Relaxed crystal structures

TaNiSi (F-43m), relaxed in r2SCAN:
{"group": "F-43m", "cell": {"a": 5.629}, "sites": [["Ta", "4a", 0, 0, 0], ["Si", "4b", 0.5, 0.5, 0.5], ["Ni", "4c", 0.25, 0.25, 0.25]]}

Ta41Si23 (P422), relaxed in r2SCAN:
{"group": "P422", "cell": {"a": 9.261, "c": 11.897}, "sites": [["Ta", "1a", 0, 0, 0], ["Ta", "2g", 0, 0, 0.2564], ["Ta", "2h", 0.5, 0.5, 0.2506], ["Ta", "4i", 0, 0.5, 0.2513], ["Ta", "8p", 0.254, 0.0833, 0.1034], ["Ta", "8p", 0.7495, 0.5847, 0.1001], ["Ta", "8p", 0.2504, 0.0848, 0.4], ["Ta", "8p", 0.7498, 0.5848, 0.3999], ["Si", "1b", 0, 0, 0.5], ["Si", "1c", 0.5, 0.5, 0], ["Si", "1d", 0.5, 0.5, 0.5], ["Si", "2e", 0.5, 0, 0], ["Si", "2f", 0.5, 0, 0.5], ["Si", "8p", 0.2502, 0.8783, 0.2512], ["Si", "8p", 0.7491, 0.3804, 0.2509]]}

Ta49Si23 (P422), relaxed in r2SCAN:
{"group": "P422", "cell": {"a": 8.744, "c": 15.208}, "sites": [["Ta", "1a", 0, 0, 0], ["Ta", "8p", 0.255, 0.0894, 0.0869], ["Ta", "8p", 0.7513, 0.5865, 0.0838], ["Ta", "8p", 0.2498, 0.9117, 0.2528], ["Ta", "8p", 0.7489, 0.4138, 0.2513], ["Ta", "8p", 0.2498, 0.0871, 0.4171], ["Ta", "8p", 0.7497, 0.5864, 0.4174], ["Si", "1b", 0, 0, 0.5], ["Si", "2g", 0, 0, 0.1689], ["Si", "2g", 0, 0, 0.3345], ["Si", "1c", 0.5, 0.5, 0], ["Si", "1d", 0.5, 0.5, 0.5], ["Si", "2h", 0.5, 0.5, 0.1665], ["Si", "2h", 0.5, 0.5, 0.3342], ["Si", "2e", 0.5, 0, 0], ["Si", "2f", 0.5, 0, 0.5], ["Si", "4i", 0, 0.5, 0.1694], ["Si", "4i", 0, 0.5, 0.3342]]}

Ta33Ni7Si8 (I422), relaxed in r2SCAN:
{"group": "I422", "cell": {"a": 12.47, "c": 9.881}, "sites": [["Ta", "2a", 0, 0, 0], ["Ta", "16k", 0.0822, 0.1771, 0.1299], ["Ta", "16k", 0.5785, 0.1685, 0.1273], ["Ta", "16k", 0.0783, 0.6651, 0.1222], ["Ta", "16k", 0.5756, 0.6655, 0.1246], ["Ni", "2b", 0, 0, 0.5], ["Ni", "4e", 0, 0, 0.2503], ["Ni", "4c", 0, 0.5, 0], ["Ni", "4d", 0, 0.5, 0.25], ["Si", "8g", 0.2524, 0.2524, 0], ["Si", "8j", 0.2466, 0.7466, 0.25]]}

Ta49Si15 (P1), relaxed in r2SCAN:
{"group": "P1", "cell": {"a": 10.218, "b": 10.188, "c": 10.4, "alpha": 89.91, "beta": 89.87, "gamma": 89.97}, "sites": [["Ta", "1a", 0.0449, 0.2193, 0.2652], ["Ta", "1a", 0.0293, 0.5325, 0.1316], ["Ta", "1a", 0.0327, 0.5435, 0.6287], ["Ta", "1a", 0.4574, 0.9172, 0.1269], ["Ta", "1a", 0.4581, 0.9169, 0.6274], ["Ta", "1a", 0.436, 0.5177, 0.3792], ["Ta", "1a", 0.4319, 0.5167, 0.8769], ["Ta", "1a", 0.0599, 0.9374, 0.3771], ["Ta", "1a", 0.0573, 0.9426, 0.8772], ["Ta", "1a", 0.9579, 0.4315, 0.3919], ["Ta", "1a", 0.9563, 0.4177, 0.8895], ["Ta", "1a", 0.5313, 0.0411, 0.3914], ["Ta", "1a", 0.5309, 0.0411, 0.8902], ["Ta", "1a", 0.5575, 0.4432, 0.1403], ["Ta", "1a", 0.5567, 0.4432, 0.6414], ["Ta", "1a", 0.9336, 0.0114, 0.1403], ["Ta", "1a", 0.931, 0.0144, 0.6411], ["Ta", "1a", 0.0996, 0.2105, 0.0082], ["Ta", "1a", 0.0975, 0.2099, 0.5259], ["Ta", "1a", 0.3902, 0.2471, 0.0209], ["Ta", "1a", 0.3918, 0.2483, 0.5204], ["Ta", "1a", 0.7572, 0.5839, 0.2703], ["Ta", "1a", 0.7627, 0.5847, 0.772], ["Ta", "1a", 0.7275, 0.8746, 0.2709], ["Ta", "1a", 0.7262, 0.8754, 0.7706], ["Ta", "1a", 0.8905, 0.7478, 0.4978], ["Ta", "1a", 0.8916, 0.7487, 0.9991], ["Ta", "1a", 0.5983, 0.7127, 0.4969], ["Ta", "1a", 0.5985, 0.7109, 0.9964], ["Ta", "1a", 0.2413, 0.3844, 0.2464], ["Ta", "1a", 0.2277, 0.3764, 0.7471], ["Ta", "1a", 0.2637, 0.0831, 0.2467], ["Ta", "1a", 0.264, 0.0839, 0.7471], ["Ta", "1a", 0.1497, 0.6454, 0.3706], ["Ta", "1a", 0.1436, 0.6442, 0.8705], ["Ta", "1a", 0.3462, 0.8154, 0.3705], ["Ta", "1a", 0.3447, 0.8149, 0.868], ["Ta", "1a", 0.33, 0.6298, 0.1184], ["Ta", "1a", 0.3309, 0.6305, 0.62], ["Ta", "1a", 0.1585, 0.828, 0.1203], ["Ta", "1a", 0.1587, 0.8308, 0.6205], ["Ta", "1a", 0.8345, 0.316, 0.145], ["Ta", "1a", 0.8443, 0.3174, 0.6481], ["Ta", "1a", 0.6423, 0.1397, 0.1475], ["Ta", "1a", 0.6441, 0.1436, 0.6491], ["Ta", "1a", 0.6611, 0.3299, 0.3999], ["Ta", "1a", 0.6582, 0.3305, 0.8979], ["Ta", "1a", 0.8309, 0.1251, 0.3977], ["Ta", "1a", 0.8293, 0.1286, 0.8973], ["Si", "1a", 0.0376, 0.2, 0.7715], ["Si", "1a", 0.4545, 0.2575, 0.2742], ["Si", "1a", 0.4498, 0.2596, 0.7741], ["Si", "1a", 0.7744, 0.5266, 0.0232], ["Si", "1a", 0.7715, 0.5264, 0.5252], ["Si", "1a", 0.7146, 0.9337, 0.0232], ["Si", "1a", 0.7142, 0.9344, 0.5245], ["Si", "1a", 0.9503, 0.7534, 0.2459], ["Si", "1a", 0.9495, 0.7593, 0.7449], ["Si", "1a", 0.5382, 0.701, 0.2431], ["Si", "1a", 0.5397, 0.6996, 0.7437], ["Si", "1a", 0.2152, 0.4351, 0.4943], ["Si", "1a", 0.2145, 0.435, 0.9926], ["Si", "1a", 0.2752, 0.0246, 0.4941], ["Si", "1a", 0.274, 0.0228, 0.9931]]}

Ta49Ni11Si12 (P422), relaxed in r2SCAN:
{"group": "P422", "cell": {"a": 8.755, "c": 14.946}, "sites": [["Ta", "1a", 0, 0, 0], ["Ta", "8p", 0.2556, 0.0885, 0.0894], ["Ta", "8p", 0.7494, 0.5917, 0.0833], ["Ta", "8p", 0.2518, 0.9059, 0.2538], ["Ta", "8p", 0.7503, 0.4114, 0.2504], ["Ta", "8p", 0.2501, 0.091, 0.4173], ["Ta", "8p", 0.7495, 0.5912, 0.417], ["Si", "1b", 0, 0, 0.5], ["Si", "2g", 0, 0, 0.1756], ["Ni", "2g", 0, 0, 0.3356], ["Ni", "1c", 0.5, 0.5, 0], ["Si", "1d", 0.5, 0.5, 0.5], ["Si", "2h", 0.5, 0.5, 0.1662], ["Ni", "2h", 0.5, 0.5, 0.3336], ["Si", "2e", 0.5, 0, 0], ["Ni", "2f", 0.5, 0, 0.5], ["Ni", "4i", 0, 0.5, 0.1692], ["Si", "4i", 0, 0.5, 0.3354]]}
